Relaxed structures from a DFT study of the aqueous equilibrium [Mn(HO2)(H2O)5]²⁺ ⇌ [Mn(O2)(H2O)4]⁺ + H2O + H⁺; ligand, in any protonation state: peroxide

They can include metastable forms and fragments. Learned potentials proposed many of the starting structures.

A dissolved species (11 H, 1 Mn and 7 O atoms, charge +2, quintet), relaxed in B3LYP-D4 in a continuum of water:
19
pbc="F F F"
Mn -0.205 0.049 -0.053
O -0.96 0.996 1.34
O -0.432 0.657 2.587
O -0.172 1.839 -1.193
O 0.551 -0.927 -1.68
O 1.805 0.466 0.57
O -2.128 -0.405 -0.892
O -0.257 -1.747 1.038
H 0.317 1.276 2.706
H 0.018 2.658 -0.703
H 0.406 1.849 -1.974
H 0.02 -1.658 -2.041
H 1.466 -1.252 -1.614
H 2.381 0.898 -0.083
H 2.316 -0.281 0.925
H -2.506 0.28 -1.469
H -2.823 -0.618 -0.247
H -0.171 -1.636 2.002
H 0.372 -2.443 0.782

A dissolved species (11 H, 1 Mn and 7 O atoms, charge +2, quintet), relaxed in B3LYP-D4 in a continuum of water:
19
pbc="F F F"
Mn -0.174 0.06 0.19
O -0.762 1.797 0.001
O -0.579 2.32 -1.279
O 0.39 -1.86 0.566
O -0.835 -0.47 -1.75
O 0.589 0.599 2.102
O 1.771 0.476 -0.609
O -2.047 -0.454 1.077
H -2.812 0.041 0.741
H 1.016 1.47 2.165
H 1.216 -2.164 0.15
H -0.811 0.274 -2.377
H 2.535 0.234 -0.06
H 0.301 2.747 -1.239
H 1.2 -0.032 2.52
H -2.308 -1.391 1.063
H -0.266 -2.567 0.428
H -0.384 -1.213 -2.186
H 1.959 0.133 -1.499

A dissolved species (11 H, 1 Mn and 7 O atoms, charge +2, quintet), relaxed in B3LYP-D4 in a continuum of water:
19
pbc="F F F"
Mn -0.186 0.094 0.135
O -0.786 1.826 -0.084
O -0.495 2.363 -1.337
O 0.422 -1.823 0.497
O -0.9 -0.463 -1.76
O 0.511 0.625 2.063
O 1.775 0.51 -0.64
O -2.055 -0.431 1.061
H -2.72 -0.839 0.481
H 0.839 1.533 2.172
H -0.259 -2.518 0.471
H -0.882 0.244 -2.429
H 2.523 0.325 -0.047
H 0.371 2.802 -1.215
H 1.178 0.043 2.466
H -2.011 -0.994 1.852
H 1.178 -2.153 -0.018
H -0.506 -1.249 -2.175
H 2.004 0.107 -1.494

A dissolved species (11 H, 1 Mn and 7 O atoms, charge +2, quintet), relaxed in B3LYP-D4 in a continuum of water:
19
pbc="F F F"
Mn -0.018 0.171 0.077
O -0.992 0.026 -2.464
O -0.184 0.815 -1.645
O 0.181 -0.488 1.999
O -2.067 -0.329 0.17
O 2.022 0.751 0.054
O 0.518 -1.811 -0.515
O -0.463 2.084 0.938
H -0.371 -0.613 -2.869
H 0.774 -1.245 2.148
H 0.386 0.172 2.684
H -2.459 -0.582 -0.685
H -2.331 -1.012 0.809
H 2.614 0.321 0.695
H 2.48 0.721 -0.803
H 1.303 -1.884 -1.085
H -0.18 -2.321 -0.96
H -1.357 2.421 0.755
H 0.145 2.804 0.697

A dissolved species (11 H, 1 Mn and 7 O atoms, charge +2, quintet), relaxed in B3LYP-D4 in a continuum of water:
19
pbc="F F F"
Mn 0.062 -0.018 -0.116
O -1.464 1.761 -1.509
O -0.813 0.537 -1.645
O -0.77 -1.955 -0.353
O 0.963 1.871 0.172
O 1.102 -0.672 1.521
O -1.491 0.509 1.254
O 1.705 -0.699 -1.329
H 1 2.475 -0.588
H 2.495 -0.131 -1.332
H -1.608 -2.011 -0.843
H -2.254 -0.093 1.279
H -2.375 1.519 -1.246
H 0.583 -0.888 2.316
H 1.737 -1.398 1.395
H -0.887 -2.493 0.449
H 1.848 1.881 0.574
H -1.86 1.403 1.154
H 2.027 -1.599 -1.154

A dissolved species (11 H, 1 Mn and 7 O atoms, charge +2, quintet), relaxed in B3LYP-D4 in a continuum of water:
19
pbc="F F F"
Mn -0.196 -0.105 0.105
O -2.003 1.854 -0.422
O -1.929 0.51 -0.056
O 0.448 0.78 -1.742
O -0.729 -1.159 1.906
O 1.679 -0.892 0.309
O 0.372 1.572 1.24
O -0.758 -1.85 -0.952
H -2.031 1.835 -1.4
H 0.987 1.586 -1.67
H 0.914 0.202 -2.37
H -0.395 -0.782 2.737
H -0.511 -2.106 1.936
H 1.989 -1.063 1.216
H 2.402 -0.432 -0.151
H 1.319 1.788 1.267
H -0.095 2.4 1.029
H -0.041 -2.391 -1.325
H -1.419 -1.747 -1.658

A dissolved species (11 H, 1 Mn and 7 O atoms, charge +2, quintet), relaxed in B3LYP-D4 in a continuum of water:
19
pbc="F F F"
Mn 0.209 -0.006 -0.061
O 0.239 -0.64 -1.796
O -0.867 -0.284 -2.568
O -1.714 0.944 -0.098
O 1.111 1.805 -0.694
O -0.615 -1.828 0.637
O 2.158 -0.857 0.172
O 0.343 0.677 1.862
H -1.467 -1.052 -2.489
H -2.397 0.551 0.473
H -2.1 0.973 -0.991
H 1.017 2.029 -1.635
H 0.88 2.608 -0.198
H -1.192 -1.779 1.418
H -1.094 -2.359 -0.021
H 2.241 -1.598 0.795
H 2.879 -0.241 0.388
H 0.852 0.133 2.489
H -0.483 0.923 2.315

A dissolved species with 12 outer waters (35 H, 1 Mn and 19 O atoms, charge +2, quintet), relaxed in B3LYP-D4 in a continuum of water:
55
pbc="F F F"
Mn -0.423 0.269 0.471
O -1.142 1.31 1.821
O -0.477 1.185 3.049
O -0.572 2.057 -0.792
O 0.235 -0.772 -1.167
O 1.578 0.766 0.893
O -2.381 -0.317 -0.049
O -0.329 -1.454 1.707
H 0.13 1.989 3.058
H -0.12 2.825 -0.353
H -0.071 1.92 -1.631
H -0.504 -1.215 -1.672
H 0.916 -1.483 -0.986
H 2.038 1.361 0.249
H 2.202 0.012 1.056
H -3.132 0.339 0.02
H -2.464 -0.794 -0.905
H 0.366 -1.487 2.417
H -0.328 -2.343 1.277
O 2.757 2.436 -0.917
H 3.716 2.442 -1.054
H 2.35 2.088 -1.745
O 1.647 -1.641 3.537
H 2.356 -1.542 2.86
H 1.707 -0.844 4.086
O -0.223 -3.929 0.541
H -0.923 -4.163 -0.116
H -0.167 -4.677 1.155
O 0.93 4.009 0.333
H 1.727 3.654 -0.128
H 0.838 4.931 0.049
O -2.126 -4.416 -1.388
H -3.005 -4.658 -1.051
H -1.891 -5.124 -2.009
O 1.134 1.304 -2.798
H 1.044 1.261 -3.762
H 0.947 0.403 -2.455
O 1.911 -2.755 -0.6
H 1.22 -3.347 -0.204
H 2.317 -3.25 -1.328
O -1.938 -1.835 -2.268
H -2.19 -1.714 -3.196
H -2.055 -2.794 -2.058
O -4.329 1.484 0.177
H -5.172 1.215 -0.219
H -3.973 2.194 -0.417
O 0.992 3.388 3.003
H 1.022 3.66 2.053
H 1.917 3.242 3.255
O 3.212 -1.346 1.312
H 2.886 -1.953 0.602
H 4.171 -1.266 1.195
O -3.005 3.295 -1.362
H -2.134 2.853 -1.237
H -3.19 3.225 -2.311

A dissolved species (10 H, 1 Mn and 7 O atoms, charge +1, quintet), relaxed in B3LYP-D4 in a continuum of water:
18
pbc="F F F"
Mn -0.061 0.312 -0.047
O 0.996 -0.249 1.412
O 2.107 -1.076 1.047
O 1.672 0.247 -1.262
O 0.364 2.349 0.537
O -0.452 -1.762 -0.599
O -1.115 1 -1.394
O -1.707 0.193 1.308
H -1.689 -0.545 1.94
H -1.352 -2.065 -0.392
H 1.558 -0.054 -2.179
H -0.354 2.986 0.388
H -1.704 0.343 -1.798
H 1.728 -1.975 1.045
H -0.321 -1.967 -1.539
H -2.589 0.179 0.9
H 2.281 -0.384 -0.827
H 0.64 2.468 1.461

A dissolved species (8 H, 1 Mn and 6 O atoms, charge +1, quintet), relaxed in B3LYP-D4 in a continuum of water:
15
pbc="F F F"
Mn -0.394 -0.31 -0.299
O -0.94 -1.107 -1.915
O -1.868 -1.336 -0.88
O -0.702 0.1 1.714
O -1.34 1.689 -0.631
O 0.808 -2.042 0.468
O 1.425 0.606 -0.72
H -0.087 -0.279 2.364
H -0.86 1.021 1.984
H -1.568 1.884 -1.554
H -0.861 2.472 -0.312
H 1.053 -2.694 -0.209
H 1.633 -1.835 0.937
H 2.223 0.256 -0.288
H 1.478 1.575 -0.659

A dissolved species (10 H, 1 Mn and 7 O atoms, charge +1, quintet), relaxed in B3LYP-D4 in a continuum of water:
18
pbc="F F F"
Mn 0.326 -0.548 0.103
O 0.933 -2.269 0.844
O 1.96 -1.645 0.173
O -1.618 -1.07 1.001
O 1.572 0.817 -1.119
O -0.461 -1.393 -1.814
O -1.134 1.218 -0.402
O 0.792 0.676 1.922
H -1.61 -1.514 1.864
H -2.211 -0.307 1.094
H 1.355 1.762 -1.086
H 2.53 0.761 -0.967
H -1.424 -1.512 -1.849
H -0.236 -0.896 -2.618
H -0.888 2.067 -0.002
H -1.227 1.404 -1.35
H 1.317 1.478 1.764
H 0.027 0.971 2.442

A dissolved species (6 H, 1 Mn and 5 O atoms, charge +1, quintet), relaxed in B3LYP-D4 in a continuum of water:
12
pbc="F F F"
Mn -0.404 -0.553 0.127
O -1.664 -1.42 1.197
O -2.012 -1.46 -0.169
O 1.24 -0.377 1.336
O 0.511 -0.44 -1.696
O -0.914 1.541 0.212
H -0.838 1.993 1.069
H 0.978 0.381 -1.934
H 2.022 0.089 0.992
H -0.508 2.137 -0.44
H 1.57 -1.171 1.792
H 0.018 -0.719 -2.487

A dissolved species (8 H, 1 Mn and 6 O atoms, charge +1, quintet), relaxed in B3LYP-D4 in a continuum of water:
15
pbc="F F F"
Mn 0.43 -0.277 -0.269
O 1.721 -0.641 -1.596
O 1.733 -1.609 -0.573
O -0.557 1.447 -0.888
O -0.485 -0.758 1.536
O 1.717 1.06 0.986
O -1.264 -1.346 -1.268
H -0.52 2.228 -0.31
H -1.478 1.369 -1.189
H -1.434 -0.97 1.526
H -0.337 -0.184 2.306
H 2.447 1.488 0.509
H 1.281 1.771 1.482
H -1.114 -2.296 -1.402
H -2.139 -1.282 -0.851

A dissolved species (10 H, 1 Mn and 7 O atoms, charge +1, quintet), relaxed in B3LYP-D4 in a continuum of water:
18
pbc="F F F"
Mn 0.159 -0.222 0.357
O -0.353 0.527 2.021
O -1.256 1.637 1.911
O -1.301 -1.971 0.429
O 1.443 1.563 -0.249
O 0.736 -1.048 -1.45
O 1.483 -1.098 1.282
O -1.377 0.759 -0.564
H -0.668 2.412 1.989
H -0.887 -2.848 0.486
H -1.932 -2.034 -0.306
H 1.263 1.96 -1.117
H 2.399 1.393 -0.239
H 1.223 -0.454 -2.047
H 0.029 -1.453 -1.983
H 1.901 -1.79 0.744
H -1.699 1.406 0.105
H -1.164 1.261 -1.369

A dissolved species (10 H, 1 Mn and 7 O atoms, charge +1, quintet), relaxed in B3LYP-D4 in a continuum of water:
18
pbc="F F F"
Mn 0.296 0.119 -0.555
O 1.341 -0.082 -2.213
O 1.371 1.225 -1.781
O -1.047 -0.494 1.261
O -0.111 -2.035 -0.792
O -0.01 2.032 0.526
O 1.979 -0.383 0.838
O -1.673 0.485 -1.556
H -0.597 -0.442 2.119
H -1.854 0.036 1.368
H 0.6 -2.583 -1.159
H -0.397 -2.472 0.026
H 0.676 2.705 0.389
H -0.139 1.98 1.487
H 1.956 -1.276 1.218
H 2.082 0.214 1.597
H -2.289 -0.266 -1.557
H -2.186 1.236 -1.216

A dissolved species (8 H, 1 Mn and 6 O atoms, charge +1, quintet), relaxed in B3LYP-D4 in a continuum of water:
15
pbc="F F F"
Mn 0.011 0.055 0.511
O -1.55 1.644 -1.151
O -1.625 0.509 -0.283
O 1.508 -0.317 1.501
O -1.006 -1.544 1.271
O 0.797 -0.645 -1.335
O 0.478 2.033 0.561
H -1.695 -1.95 0.716
H 1.778 -1.25 1.509
H 1.417 2.279 0.499
H 0.172 -1.044 -1.963
H -1.368 1.25 -2.025
H 0 2.487 -0.164
H 1.568 -1.236 -1.3
H -0.485 -2.27 1.655

A dissolved species with 12 outer waters (32 H, 1 Mn and 18 O atoms, charge +1, quintet), relaxed in B3LYP-D4 in a continuum of water:
51
pbc="F F F"
Mn -1.371 -0.878 -0.358
O -2.31 -1.153 -1.974
O -3.048 -1.584 -0.842
O -1.214 -1.049 1.645
O -1.989 1.304 -0.178
O -0.346 -2.919 -0.409
O 0.474 -0.076 -0.831
H -0.267 -1.169 1.937
H -1.591 -0.346 2.258
H -2.153 1.657 -1.095
H -1.179 1.777 0.134
H 0.634 -2.812 -0.424
H -0.543 -3.451 0.377
H 1.243 -0.704 -0.778
H 0.67 0.746 -0.291
O -3.688 2.236 1.773
H -3.642 3.204 1.774
H -3.161 1.954 0.987
O 0.759 1.397 3.195
H 1.376 1.794 3.827
H 1.089 0.482 3.024
O 0.052 0.832 -3.428
H 0.324 0.575 -2.517
H 0.809 1.303 -3.808
O -1.973 0.79 3.376
H -2.556 1.428 2.9
H -1.083 1.201 3.421
O 2.209 -2.09 -0.852
H 2.282 -2.396 -1.798
H 3.071 -2.229 -0.434
O 2.009 -2.927 -3.385
H 2.611 -2.544 -4.042
H 1.112 -2.568 -3.614
O 1.937 -3.108 4.217
H 1.522 -3.962 4.015
H 2.883 -3.31 4.297
O 1.815 4.405 -0.225
H 1.29 4.936 -0.846
H 2.631 4.203 -0.71
O 0.491 2.139 0.583
H 0.657 2.003 1.546
H 0.974 2.954 0.305
O -0.442 -1.869 -3.973
H -0.242 -0.906 -3.949
H -1.102 -1.968 -3.258
O -2.268 2.157 -2.727
H -1.429 1.774 -3.081
H -2.175 3.116 -2.832
O 1.342 -1.174 2.406
H 1.592 -1.899 3.034
H 1.916 -1.275 1.631

A dissolved species with 12 outer waters (34 H, 1 Mn and 19 O atoms, charge +1, quintet), relaxed in B3LYP-D4 in a continuum of water:
54
pbc="F F F"
Mn -0.218 -0.761 -0.338
O 0.4 -2.585 0.248
O 1.386 -1.984 -0.486
O -2.083 -1.328 0.719
O 1.12 0.615 -1.534
O -1.056 -1.53 -2.225
O -1.674 1.103 -0.832
O 0.377 0.354 1.447
H -1.899 -1.698 1.628
H -2.672 -0.56 0.898
H 0.791 1.54 -1.55
H 2.042 0.694 -1.168
H -1.992 -1.291 -2.439
H -0.506 -1.253 -2.995
H -1.157 1.938 -0.93
H -2.095 0.95 -1.692
H 0.879 1.195 1.334
H -0.305 0.53 2.137
O 3.519 1.026 -0.366
H 3.687 0.204 0.158
H 4.332 1.212 -0.893
O -3.909 -2.904 -0.633
H -4.708 -2.947 -0.087
H -3.248 -2.419 -0.084
O -3.395 1.053 1.245
H -2.9 1.306 0.429
H -4.325 1.28 1.097
O 1.851 2.64 0.993
H 2.234 3.161 1.713
H 2.602 2.17 0.546
O 0.832 -0.589 -3.989
H 1.061 -0.051 -3.195
H 0.543 0.052 -4.656
O -1.612 0.767 3.3
H -2.353 1.003 2.695
H -1.552 1.48 3.953
O 0.101 3.137 -1.009
H 0.732 3.19 -0.25
H 0.169 3.967 -1.503
O 0.975 -2.819 2.917
H 1.577 -2.115 3.201
H 0.862 -2.682 1.944
O -1.643 -2.032 3.28
H -0.698 -2.316 3.272
H -1.618 -1.079 3.513
O -3.713 -1.082 -2.656
H -4.043 -0.223 -2.35
H -3.944 -1.718 -1.934
O 3.589 -1.327 0.998
H 2.747 -1.593 0.552
H 3.348 -1.174 1.924
O 5.781 1.538 -1.858
H 5.603 1.544 -2.812
H 6.176 2.407 -1.68
